Relaxed structures: Cmcm ZrSi(001) on I41/amd BaCu2O2(100)

6 cells of ZrSi(001) on 2 of BaCu2O2(100), with [010] along [001]; the film is strained by +0.9% and +0.9% in the plane and −0.4% along its normal. The learned potential PET-MAD placed the film on the substrate, for up to three pairs of terminations. DFT then relaxed up to 6 Å on each side of the interface, with the rest of the substrate held and the rest of the film rigid, and the same atoms of each slab alone.

The interface (28 Ba, 56 Cu, 56 O, 42 Si and 42 Zr atoms), relaxed in r2SCAN+rVV10:
224
Lattice="0 10.027 0 -11.3854 0 0 0 0 44.8" pbc="T T F"
Cu -11.384 0.517 6.677
Cu -5.691 0.517 6.677
Ba -8.539 2.363 7.046
Ba -2.847 2.363 7.046
O -5.694 2.365 7.058
O -0.001 2.365 7.058
Ba -11.382 5.028 7.06
Ba -5.689 5.028 7.06
Cu -9.961 8.655 7.075
Cu -7.122 8.655 7.079
Cu -4.268 8.655 7.075
Cu -1.429 8.655 7.079
O -8.544 4.833 7.22
O -2.851 4.833 7.22
O -5.695 7.541 7.219
O -0.002 7.541 7.219
O -8.541 9.768 7.256
O -2.849 9.768 7.256
Cu -8.539 6.012 8.578
Cu -2.847 6.012 8.578
Cu -5.693 1.603 8.797
Cu -0.001 1.603 8.797
O -8.54 2.545 9.9
O -2.848 2.545 9.9
Cu -9.972 3.698 9.896
Cu -7.112 3.699 9.896
Cu -4.279 3.698 9.896
Cu -1.419 3.699 9.896
O -5.695 4.87 9.91
O -0.002 4.87 9.91
O -8.538 7.3 9.902
O -2.846 7.3 9.902
Ba -5.693 7.489 9.945
Ba 0 7.489 9.945
O -5.695 0.151 9.978
O -0.003 0.151 9.978
Ba -8.539 9.96 9.957
Ba -2.846 9.96 9.957
Cu -5.693 1.253 11.4
Cu 0 1.253 11.4
Cu -8.539 6.267 11.4
Cu -2.846 6.267 11.4
O -5.693 2.403 12.823
O 0 2.403 12.823
Ba -8.539 2.507 12.823
Ba -2.846 2.507 12.823
Ba -5.693 5.013 12.823
Ba 0 5.013 12.823
O -8.539 5.117 12.823
O -2.846 5.117 12.823
O -5.693 7.624 12.823
O 0 7.624 12.823
Cu -9.962 8.774 12.823
Cu -7.116 8.774 12.823
Cu -4.269 8.774 12.823
Cu -1.423 8.774 12.823
O -8.539 9.923 12.823
O -2.846 9.923 12.823
Cu -5.693 1.253 14.246
Cu 0 1.253 14.246
Cu -8.539 6.267 14.246
Cu -2.846 6.267 14.246
Ba -8.539 0 15.669
Ba -2.846 0 15.669
O -5.693 0.104 15.669
O 0 0.104 15.669
O -8.539 2.61 15.669
O -2.846 2.61 15.669
Cu -9.962 3.76 15.669
Cu -7.116 3.76 15.669
Cu -4.269 3.76 15.669
Cu -1.423 3.76 15.669
O -5.693 4.91 15.669
O 0 4.91 15.669
O -8.539 7.417 15.669
O -2.846 7.417 15.669
Ba -5.693 7.52 15.669
Ba 0 7.52 15.669
Cu -5.693 1.253 17.093
Cu 0 1.253 17.093
Cu -8.539 6.267 17.093
Cu -2.846 6.267 17.093
O -5.693 2.403 18.516
O 0 2.403 18.516
Ba -8.539 2.507 18.516
Ba -2.846 2.507 18.516
Ba -5.693 5.013 18.516
Ba 0 5.013 18.516
O -8.539 5.117 18.516
O -2.846 5.117 18.516
O -5.693 7.624 18.516
O 0 7.624 18.516
Cu -9.962 8.774 18.516
Cu -7.116 8.774 18.516
Cu -4.269 8.774 18.516
Cu -1.423 8.774 18.516
O -8.539 9.923 18.516
O -2.846 9.923 18.516
Cu -5.694 1.219 19.922
Cu -0.015 1.225 19.915
Cu -2.83 6.01 20.145
Cu -8.544 6.109 20.072
O -2.877 2.496 21.158
Cu -4.374 3.583 21.215
Cu -1.392 3.597 21.183
O -11.354 4.748 21.216
Ba -5.617 7.412 21.224
O -5.719 0.051 21.336
O -0.012 0.074 21.33
Cu -9.995 3.525 21.285
O -5.776 4.747 21.348
Ba -0.024 7.497 21.28
O -8.569 2.405 21.413
Cu -7.149 3.547 21.379
Ba -8.522 9.834 21.369
O -8.559 7.208 21.544
O -2.833 7.087 21.663
Ba -2.888 9.85 21.666
Cu -5.672 1.294 22.68
Cu -0.127 1.309 22.661
Cu -2.605 6.29 23.31
Cu -8.503 6.525 23.274
O -5.862 7.494 23.649
O -11.31 7.909 23.719
Ba -2.901 2.897 23.795
Ba -11.095 5.095 23.858
O -5.524 2.495 24.01
O -0.299 2.524 23.969
Ba -5.955 5.039 24.099
Ba -8.705 2.336 24.23
Cu -7.077 8.661 24.336
O -3.083 9.78 24.482
Cu -4.569 8.525 24.649
O -8.556 5.249 24.733
O -2.11 5.346 24.837
Cu -9.947 8.143 24.948
Cu -0.92 9.13 24.895
O -7.719 0.227 24.966
Cu -0.913 1.842 25.792
Cu -5.132 2.186 25.905
Zr -3.074 9.984 26.503
Zr -6.978 0.081 26.819
Zr -8.767 5.09 26.788
Zr -1.486 5.079 26.778
Si -5.057 7.85 26.832
Si -3.127 2.829 26.909
Si -10.665 3.025 26.869
Si -8.834 7.901 26.898
Si -1.228 7.892 26.909
Si -6.966 3.001 26.965
Zr -10.752 10.024 27.044
Zr -5.002 5.042 27.21
Zr -1.223 2.14 28.742
Si -10.761 4.436 28.739
Si -4.973 9.374 28.699
Zr -5.029 2.141 28.788
Zr -8.847 2.166 28.773
Si -3.103 4.348 28.826
Si -6.988 4.421 28.84
Zr -3.136 7.147 28.789
Zr -10.752 7.18 28.793
Zr -6.934 7.173 28.751
Si -8.811 9.423 28.76
Si -1.31 9.383 28.769
Zr -10.734 0.032 30.639
Zr -6.923 0.024 30.625
Si -10.737 2.836 30.643
Si -8.835 7.832 30.645
Si -5.035 7.846 30.642
Zr -3.147 0.028 30.662
Si -6.943 2.811 30.665
Si -3.127 2.794 30.667
Zr -1.241 5.045 30.661
Zr -8.852 5.053 30.666
Zr -5.029 5.054 30.668
Si -1.25 7.832 30.66
Zr -8.834 2.141 32.525
Zr -5.039 2.141 32.525
Zr -1.244 2.141 32.525
Si -10.731 4.383 32.525
Si -6.936 4.383 32.525
Si -3.141 4.383 32.525
Zr -10.731 7.155 32.525
Zr -6.936 7.155 32.525
Zr -3.141 7.155 32.525
Si -8.834 9.397 32.525
Si -5.039 9.397 32.525
Si -1.244 9.397 32.525
Zr -10.731 0.051 34.372
Zr -6.936 0.051 34.372
Zr -3.141 0.051 34.372
Si -10.733 2.815 34.378
Si -6.938 2.815 34.378
Si -3.143 2.815 34.378
Zr -8.834 5.064 34.372
Zr -5.038 5.064 34.372
Zr -1.243 5.064 34.372
Si -8.836 7.829 34.378
Si -5.041 7.829 34.378
Si -1.246 7.829 34.378
Si -10.732 4.378 36.225
Si -6.937 4.378 36.225
Si -3.142 4.378 36.225
Si -8.834 9.391 36.225
Si -5.039 9.391 36.225
Si -1.244 9.391 36.225
Zr -8.834 2.147 36.274
Zr -5.039 2.147 36.274
Zr -1.244 2.147 36.274
Zr -10.732 7.161 36.274
Zr -6.937 7.161 36.274
Zr -3.142 7.161 36.274
Zr -10.733 0.038 37.971
Zr -6.938 0.038 37.971
Zr -3.143 0.038 37.971
Zr -8.836 5.051 37.971
Zr -5.041 5.051 37.971
Zr -1.245 5.051 37.971
Si -10.734 2.986 38.169
Si -6.939 2.986 38.169
Si -3.144 2.986 38.169
Si -8.837 8 38.169
Si -5.042 8 38.169
Si -1.246 8 38.169

The strained slab of Cmcm ZrSi(001) alone (42 Si and 42 Zr atoms), relaxed in r2SCAN+rVV10:
84
Lattice="0 10.027 0 -11.3854 0 0 0 0 25.6" pbc="T T F"
Si -10.762 2.872 7.112
Si -6.967 2.872 7.112
Si -3.172 2.872 7.112
Si -8.864 7.885 7.112
Si -5.069 7.885 7.112
Si -1.274 7.885 7.112
Zr -8.864 4.952 7.337
Zr -5.069 4.952 7.337
Zr -1.274 4.952 7.337
Zr -10.762 9.965 7.337
Zr -6.967 9.965 7.337
Zr -3.172 9.965 7.337
Zr -8.864 2.063 9.026
Zr -5.069 2.063 9.026
Zr -1.274 2.063 9.026
Zr -10.762 7.076 9.026
Zr -6.967 7.076 9.026
Zr -3.172 7.076 9.026
Si -10.762 4.295 9.068
Si -6.967 4.295 9.068
Si -3.172 4.295 9.068
Si -8.864 9.308 9.068
Si -5.069 9.308 9.068
Si -1.274 9.308 9.068
Si -10.762 2.727 10.926
Si -6.967 2.727 10.926
Si -3.172 2.727 10.926
Zr -8.864 4.957 10.93
Zr -5.069 4.957 10.93
Zr -1.274 4.957 10.93
Si -8.864 7.74 10.926
Si -5.069 7.74 10.926
Si -1.274 7.74 10.926
Zr -10.762 9.971 10.93
Zr -6.967 9.971 10.93
Zr -3.172 9.971 10.93
Zr -8.864 2.057 12.8
Zr -5.069 2.057 12.8
Zr -1.274 2.057 12.8
Si -10.762 4.299 12.8
Si -6.967 4.299 12.8
Si -3.172 4.299 12.8
Zr -10.762 7.071 12.8
Zr -6.967 7.071 12.8
Zr -3.172 7.071 12.8
Si -8.864 9.313 12.8
Si -5.069 9.313 12.8
Si -1.274 9.313 12.8
Zr -8.864 4.98 14.647
Zr -5.069 4.98 14.647
Zr -1.274 4.98 14.647
Zr -10.762 9.993 14.647
Zr -6.967 9.993 14.647
Zr -3.171 9.993 14.647
Si -10.764 2.731 14.653
Si -6.969 2.731 14.653
Si -3.174 2.731 14.653
Si -8.866 7.744 14.653
Si -5.071 7.744 14.653
Si -1.276 7.744 14.653
Zr -8.865 2.063 16.549
Zr -5.07 2.063 16.549
Zr -1.275 2.063 16.549
Si -10.762 4.293 16.5
Si -6.967 4.293 16.5
Si -3.172 4.293 16.5
Zr -10.763 7.077 16.549
Zr -6.967 7.077 16.549
Zr -3.172 7.077 16.549
Si -8.865 9.307 16.5
Si -5.07 9.307 16.5
Si -1.274 9.307 16.5
Zr -8.866 4.967 18.246
Zr -5.071 4.967 18.246
Zr -1.276 4.967 18.246
Zr -10.764 9.981 18.246
Zr -6.969 9.981 18.246
Zr -3.174 9.981 18.246
Si -10.765 2.902 18.445
Si -6.97 2.902 18.445
Si -3.174 2.902 18.445
Si -8.867 7.915 18.445
Si -5.072 7.915 18.445
Si -1.277 7.915 18.445
